Relaxed point defects in Cu3Ta3HfO12 (R3)

Each is one defect in a periodic cell, named by the atoms that it adds and removes. Nearby atoms may have rearranged, and its site needn't be the most stable one. Unless it was free, the lattice is the bulk crystal's, which may come from another functional.

One O vacancy (Cu12Hf4O47Ta12, net moment 6 μB), relaxed in r2SCAN:
75
Lattice="10.4336 0 0 -15.6504 9.0358 0 -26.0841 15.0596 9.326" pbc="T T T"
O 1.095 1.628 0.032
Cu 2.622 4.477 0.009
Cu -5.249 9.037 0.023
O -4.598 4.666 0.107
O -1.511 6.125 0.13
O -9.591 7.216 0.094
O -4.398 7.273 0.127
Cu -10.226 9.088 0.057
O -7.206 9.196 0.134
O 6.388 1.751 0.17
Hf -13.049 7.647 1.222
Hf -5.267 3.047 1.305
Hf 0.073 2.988 1.293
Hf -7.849 7.525 1.263
Cu -10.472 6.051 1.604
Cu -5.276 6.088 1.602
Cu -18.269 10.568 1.655
O -0.956 4.446 2.375
O -6.188 4.522 2.38
O -8.65 5.955 2.371
O -3.324 6.078 2.4
O -6.182 7.681 2.428
O -11.439 7.763 2.441
O -14.154 8.927 2.357
O -8.891 8.879 2.403
O -16.436 10.539 2.375
O -13.883 12.252 2.352
Cu -13.032 10.491 2.505
O -11.1 10.557 2.451
O -19.079 12.22 2.488
Ta -18.289 13.736 3.353
Ta -23.487 13.619 3.54
Ta -10.442 9.023 3.551
Ta -5.305 9.06 3.553
O -4.702 7.569 4.684
O -12.027 9.359 4.721
O -6.843 9.455 4.717
O -14.672 10.242 4.703
O -9.419 10.305 4.713
O -12.577 12.088 4.702
O -14.567 13.865 4.738
O -22.411 14.771 4.691
O -25.611 16.57 4.742
O -19.679 13.817 4.799
O -17.203 14.466 4.84
Ta -13.072 10.555 5.7
Ta -20.876 15.124 5.699
Ta -25.979 15.077 5.788
Ta -8.041 10.242 5.944
Cu -18.226 13.481 6.257
O -19.213 11.886 6.902
O -14.108 11.835 7.046
Cu -13.004 13.438 6.968
O -21.475 13.604 7.008
O -19.262 15.256 7.04
O -21.847 16.372 6.974
O -24.294 17.911 7.03
Cu -31.332 18.153 6.985
O -32.419 19.813 6.978
O -27.166 19.857 7.026
O -16.376 13.598 7.079
O -24.459 15.185 7.069
O -27.042 16.378 7.055
O -29.368 18.096 7.057
Cu -26.182 18.063 7.733
Ta -18.287 16.546 8.006
Ta -36.532 21.12 7.988
Ta -31.406 21.091 8.033
Ta -23.383 16.432 8.218
O -25.402 19.479 9.099
O -27.61 17.948 9.18
Cu -28.753 19.565 9.213
O -22.67 15.029 9.282
O -22.465 17.826 9.274
O -32.985 21.255 9.296
